Relaxed surfaces of ZrHf2C3 (Immm)

Miller indices refer to the conventional cell with roughly a = 3.3 Å, b = 4.7 Å, c = 9.9 Å. A slab's termination, or an adsorbate's site, needn't be the most stable one. Unless it was free, the lattice is the bulk crystal's, which may come from another functional.

A (103) slab (12 C, 8 Hf and 4 Zr atoms), relaxed in RPBE:
24
Lattice="4.6971 0 0 -2.3485 7.0445 0 0 0 22.0662" pbc="T T F"
C 0 2.349 7.516
C 2.349 4.71 7.515
C 0 7.031 7.501
Zr 2.349 2.35 7.584
Hf 0 4.699 7.61
Hf 2.349 7.04 7.614
C 0 4.685 9.846
C 0 0.001 9.857
Zr 2.349 0.003 9.881
Hf 0 2.347 9.876
C 2.349 2.359 9.857
Hf 2.349 4.695 9.879
Hf 0 0.002 12.188
C 2.349 0.011 12.22
C 0 2.338 12.209
Hf 2.349 2.35 12.19
Zr 0 4.694 12.185
C 2.349 4.696 12.209
Zr 0 2.346 14.482
C 2.349 2.348 14.55
Hf 2.349 4.701 14.452
Hf 0 7.042 14.456
C 0 4.71 14.566
C 2.349 7.032 14.551

A (103) slab with N added as an adsorbate (24 C, 16 Hf, 1 N and 8 Zr atoms), relaxed in RPBE with the first 24 atoms held:
49
Lattice="2.3485 7.0445 0 -9.3941 0 0 0 0 22.0662" pbc="T T F"
C -4.697 2.349 6.266
C 0 2.349 6.266
Zr -7.046 2.35 6.334
Zr -2.349 2.35 6.334
C -7.046 4.71 6.265
C -2.349 4.71 6.265
C -4.697 7.031 6.251
C 0 7.031 6.251
Hf -4.697 4.699 6.36
Hf 0 4.699 6.36
Hf -7.046 7.04 6.364
Hf -2.349 7.04 6.364
Zr -7.046 0.003 8.631
C -4.697 0.001 8.607
Zr -2.349 0.003 8.631
C 0 0.001 8.607
Hf -4.697 2.347 8.626
Hf 0 2.347 8.626
C -7.046 2.359 8.607
C -2.349 2.359 8.607
Hf -7.046 4.695 8.629
C -4.697 4.685 8.596
Hf -2.349 4.695 8.629
C 0 4.685 8.596
Hf -4.693 0.005 10.93
Hf -2.35 2.347 10.933
Hf -7.043 2.359 10.938
Zr 0.012 4.693 10.915
Hf 2.345 7.042 10.928
C -7.045 0.012 10.983
C -2.35 0.013 10.975
C -4.693 2.333 10.965
C -0.006 2.338 10.953
C -7.05 4.697 10.962
Zr -4.699 4.693 10.951
C -2.343 4.701 10.981
Hf -2.344 0.011 13.202
Hf -7.075 0.082 13.196
Zr -0.019 2.329 13.218
Hf -7.128 4.705 13.236
Hf -2.242 4.701 13.198
C -7.09 2.288 13.255
Zr -4.69 2.272 13.263
C -2.348 2.331 13.298
C -4.666 4.713 13.342
C -0.01 4.704 13.328
C -2.355 7.034 13.328
C 2.323 7.035 13.295
N -5.21 4.318 14.445

A (103) slab with N added as an adsorbate (24 C, 16 Hf, 1 N and 8 Zr atoms), relaxed in RPBE with the first 24 atoms held:
49
Lattice="2.3485 7.0445 0 -9.3941 0 0 0 0 22.0662" pbc="T T F"
C -4.697 2.349 6.266
C 0 2.349 6.266
Zr -7.046 2.35 6.334
Zr -2.349 2.35 6.334
C -7.046 4.71 6.265
C -2.349 4.71 6.265
C -4.697 7.031 6.251
C 0 7.031 6.251
Hf -4.697 4.699 6.36
Hf 0 4.699 6.36
Hf -7.046 7.04 6.364
Hf -2.349 7.04 6.364
Zr -7.046 0.003 8.631
C -4.697 0.001 8.607
Zr -2.349 0.003 8.631
C 0 0.001 8.607
Hf -4.697 2.347 8.626
Hf 0 2.347 8.626
C -7.046 2.359 8.607
C -2.349 2.359 8.607
Hf -7.046 4.695 8.629
C -4.697 4.685 8.596
Hf -2.349 4.695 8.629
C 0 4.685 8.596
Hf -9.39 0.005 10.93
Hf -2.348 2.349 10.949
Hf -7.053 2.35 10.925
Zr -4.695 4.695 10.932
Zr -0.003 4.683 10.938
Hf -2.352 7.042 10.935
C -7.045 0.011 10.978
C -2.35 0.009 10.986
C -4.705 2.332 10.982
C 0.007 2.334 10.966
C -7.041 4.697 10.956
C -2.354 4.703 10.965
C -2.359 2.346 13.246
Zr -4.789 2.353 13.24
Hf -7.03 4.717 13.191
Hf -2.362 4.771 13.237
Hf -4.703 7.034 13.207
Hf 0.023 6.96 13.204
Zr 0.064 2.344 13.266
C -7.036 2.358 13.301
C -4.705 4.735 13.311
C 0.043 4.764 13.276
C -7.025 7.036 13.298
C -2.341 7.036 13.336
N -1.99 2.759 14.418

A (010) slab (12 C, 8 Hf and 4 Zr atoms), relaxed in RPBE:
24
Lattice="3.3208 0 0 0 9.9625 0 0 0 22.0456" pbc="T T F"
C 1.66 1.683 7.5
C 1.66 4.981 7.497
C 1.66 8.28 7.5
Zr 0 0 7.57
Hf 0 3.327 7.605
Hf 0 6.636 7.605
C 0 0 9.831
C 0 3.307 9.849
C 0 6.655 9.849
Hf 1.66 1.659 9.865
Zr 1.66 4.981 9.876
Hf 1.66 8.304 9.865
Zr 0 0 12.169
C 1.66 1.674 12.196
Hf 0 3.323 12.181
C 1.66 4.981 12.215
Hf 0 6.64 12.181
C 1.66 8.289 12.196
Hf 1.66 1.655 14.44
Hf 1.66 8.308 14.44
C 0 0 14.549
C 0 3.299 14.546
Zr 1.66 4.981 14.476
C 0 6.664 14.546

A (010) slab with N added as an adsorbate (24 C, 16 Hf, 1 N and 8 Zr atoms), relaxed in RPBE with the first 24 atoms held:
49
Lattice="6.6415 0 0 0 9.9625 0 0 0 22.0456" pbc="T T F"
C 1.66 1.683 6.25
C 4.981 1.683 6.25
C 1.66 4.981 6.247
C 4.981 4.981 6.247
C 1.66 8.28 6.25
C 4.981 8.28 6.25
Zr 0 0 6.32
Zr 3.321 0 6.32
Hf 0 3.327 6.355
Hf 3.321 3.327 6.355
Hf 0 6.636 6.355
Hf 3.321 6.636 6.355
C 0 0 8.581
C 3.321 0 8.581
Hf 1.66 1.659 8.615
Hf 4.981 1.659 8.615
C 0 3.307 8.599
C 3.321 3.307 8.599
Zr 1.66 4.981 8.626
Zr 4.981 4.981 8.626
C 0 6.655 8.599
C 3.321 6.655 8.599
Hf 1.66 8.304 8.615
Hf 4.981 8.304 8.615
Zr 0 0.002 10.918
Hf 0.003 3.326 10.942
Hf 3.31 3.325 10.944
Hf 0 6.639 10.93
Hf 3.315 6.641 10.923
C 4.982 8.289 10.948
Zr 3.314 9.959 10.908
C 1.663 1.667 10.952
C 4.976 1.667 10.959
C 1.664 4.991 10.966
C 4.977 4.989 10.978
C 1.663 8.289 10.955
Hf 1.705 1.615 13.22
Hf 4.934 1.588 13.192
C 6.632 3.298 13.194
Zr 4.941 5.049 13.237
Hf 1.657 8.309 13.196
Hf 4.994 8.309 13.187
C 3.332 0.012 13.296
C 3.384 3.301 13.279
Zr 1.696 5.021 13.255
C 3.335 6.65 13.293
C 0.015 6.687 13.287
C 0.016 9.947 13.293
N 0.433 3.31 14.41

A (010) slab with N added as an adsorbate (24 C, 16 Hf, 1 N and 8 Zr atoms), relaxed in RPBE with the first 24 atoms held:
49
Lattice="6.6415 0 0 0 9.9625 0 0 0 22.0456" pbc="T T F"
C 1.66 1.683 6.25
C 4.981 1.683 6.25
C 1.66 4.981 6.247
C 4.981 4.981 6.247
C 1.66 8.28 6.25
C 4.981 8.28 6.25
Zr 0 0 6.32
Zr 3.321 0 6.32
Hf 0 3.327 6.355
Hf 3.321 3.327 6.355
Hf 0 6.636 6.355
Hf 3.321 6.636 6.355
C 0 0 8.581
C 3.321 0 8.581
Hf 1.66 1.659 8.615
Hf 4.981 1.659 8.615
C 0 3.307 8.599
C 3.321 3.307 8.599
Zr 1.66 4.981 8.626
Zr 4.981 4.981 8.626
C 0 6.655 8.599
C 3.321 6.655 8.599
Hf 1.66 8.304 8.615
Hf 4.981 8.304 8.615
Hf 0 3.33 10.947
Hf 3.321 3.333 10.936
Hf 0 6.633 10.938
Hf 3.321 6.63 10.932
C 1.663 8.293 10.948
C 4.979 8.293 10.948
Zr 0 9.96 10.915
Zr 3.321 9.95 10.9
C 1.662 1.67 10.959
C 4.979 1.67 10.959
C 1.669 4.987 10.966
C 4.973 4.987 10.966
Hf 1.718 1.608 13.187
Hf 4.923 1.608 13.187
C 0 3.298 13.21
Hf 1.656 8.31 13.191
Hf 4.986 8.31 13.191
C 0 0.019 13.313
C 3.321 0.028 13.269
C 3.321 3.306 13.284
Zr 1.688 5.031 13.265
Zr 4.953 5.031 13.265
C 0 6.728 13.258
C 3.321 6.673 13.322
N 0 3.765 14.421
